Relaxed structures from a DFT study of Ga on Al's site next to a vacancy of N in AlN (P63mc)

They can include metastable forms, forms that only their symmetry keeps from distorting, and reference structures, such as a clean host or a free molecule. Many lattices were held, and may come from another functional. Learned potentials proposed many of the starting structures, and made any amorphous part.

A supercell with the defect (79 Al, 1 Ga and 79 N atoms, charge -1), relaxed in r2SCAN:
159
Lattice="-12.4285 0 0 6.2142 -5.3817 9.9579 -1.5536 13.4542 0" pbc="T T T"
Al -9.327 1.809 0.011
Al -6.22 1.802 0.015
Al -3.1 1.799 0.007
Al -4.657 4.485 0.005
Al -1.544 4.488 0.002
Al -12.405 7.17 -0.001
Al -6.214 7.164 0.013
Al -3.089 7.166 0.017
Al -7.781 9.861 0.02
Al -1.537 9.861 0.017
Al -12.437 12.56 0
Al -9.335 12.563 0.017
N -9.154 7.273 1.74
N -10.874 -0.892 1.902
N -7.777 -0.885 1.916
N -4.655 -0.888 1.896
N -1.546 -0.9 1.9
N -9.324 1.815 1.915
N -6.22 1.8 1.912
N -3.099 1.798 1.907
N 0 1.799 1.898
N -10.874 4.468 1.864
N -7.772 4.49 1.897
N -4.657 4.481 1.907
N -1.548 4.485 1.901
N -6.179 7.169 1.907
N -3.087 7.166 1.913
N -0.004 7.183 1.872
N -10.87 9.866 1.9
N -7.753 9.893 1.913
N -4.648 9.864 1.896
N -1.529 9.86 1.921
Al -10.875 0.906 2.491
Al -7.779 0.912 2.499
Al -4.659 0.903 2.482
Al -1.545 0.897 2.488
Al -9.346 3.627 2.514
Al -6.223 3.598 2.492
Al -3.096 3.593 2.495
Al 0.018 3.607 2.489
Al -7.755 6.294 2.471
Al -4.641 6.277 2.499
Al -1.517 6.281 2.497
Al 0.026 8.931 2.518
Al -9.303 8.972 2.473
Al -6.206 8.97 2.481
Al -3.093 8.964 2.488
Al -10.878 11.655 2.495
Al -7.765 11.675 2.488
Al -4.658 11.658 2.478
Al -1.545 11.653 2.493
Ga -10.717 6.361 2.62
N -9.328 -1.807 4.396
N -6.221 -1.79 4.39
N -3.106 -1.797 4.38
N 0.014 -1.817 4.393
N -7.788 0.916 4.396
N -4.665 0.9 4.385
N -1.548 0.891 4.388
N 1.553 0.898 4.392
N -6.233 3.595 4.39
N -3.107 3.592 4.396
N -0.001 3.594 4.389
N -9.386 3.655 4.426
N -7.778 6.279 4.38
N -4.662 6.282 4.397
N -1.548 6.276 4.396
N 0.029 8.882 4.43
N -9.328 8.962 4.381
N -6.213 8.971 4.385
N -3.1 8.964 4.393
Al -9.425 7.115 4.87
Al -7.778 -0.892 4.974
Al -4.661 -0.899 4.968
Al -1.546 -0.911 4.966
Al 1.555 -0.899 4.984
Al -9.344 1.832 4.989
Al -6.222 1.8 4.973
Al -3.105 1.794 4.969
Al 0.005 1.803 4.977
Al -7.793 4.498 4.986
Al -4.67 4.488 4.973
Al -1.541 4.492 4.99
Al -6.23 7.178 4.978
Al -3.101 7.172 4.986
Al -1.531 9.829 4.988
Al 1.553 9.843 4.989
Al -7.775 9.856 4.971
Al -4.657 9.862 4.974
Al 1.462 4.588 5.11
Al 0.041 7.047 5.115
N -9.341 7.165 6.834
N -6.219 -3.593 6.873
N -3.111 -3.593 6.875
N -0.009 -3.581 6.888
N 3.1 -3.588 6.89
N -7.769 -0.9 6.872
N -4.661 -0.902 6.864
N -1.555 -0.909 6.86
N 1.553 -0.897 6.884
N -6.215 1.794 6.868
N -3.104 1.794 6.866
N 0 1.785 6.873
N 3.113 1.784 6.885
N -7.775 4.479 6.886
N -4.672 4.489 6.867
N -1.551 4.488 6.89
N -6.229 7.175 6.879
N -3.126 7.173 6.888
N 1.551 4.407 7.003
N -0.071 7.212 7.006
Al -4.661 0.895 7.448
Al -1.547 0.883 7.442
Al -3.114 3.598 7.445
Al 1.518 6.259 7.405
Al -6.216 -1.798 7.458
Al -3.109 -1.798 7.458
Al -0.004 -1.791 7.47
Al 3.11 -1.794 7.472
Al -7.763 0.891 7.465
Al 1.556 0.899 7.475
Al -6.218 3.588 7.466
Al -0.019 3.561 7.513
Al 3.119 3.563 7.508
Al -7.793 6.279 7.454
Al -4.678 6.279 7.47
Al -1.588 6.276 7.517
Al -6.221 8.968 7.467
Al -3.112 8.969 7.476
Al -0.016 8.992 7.507
Al 3.099 8.95 7.451
N -4.646 0.902 9.332
N -1.528 0.879 9.323
N -3.112 3.615 9.326
N -4.661 -4.481 9.37
N -1.559 -4.479 9.379
N 1.552 -4.463 9.402
N 4.661 -4.488 9.361
N -6.213 -1.792 9.354
N -3.105 -1.791 9.352
N 0.001 -1.791 9.372
N 3.113 -1.79 9.372
N 1.564 0.898 9.375
N 4.673 0.893 9.361
N -6.207 3.587 9.36
N -0.017 3.576 9.403
N 3.128 3.576 9.403
N -7.772 6.275 9.365
N -4.67 6.283 9.372
N -1.574 6.276 9.406
N 1.552 6.278 9.357
Al -4.657 -0.881 9.95
Al -3.076 1.81 9.878
Al 1.557 4.483 9.942
Al 0.001 7.176 9.942
Al -6.216 -3.582 9.955
Al -1.558 -0.894 9.953
Al -4.661 4.483 9.956
Al 3.099 7.168 9.95
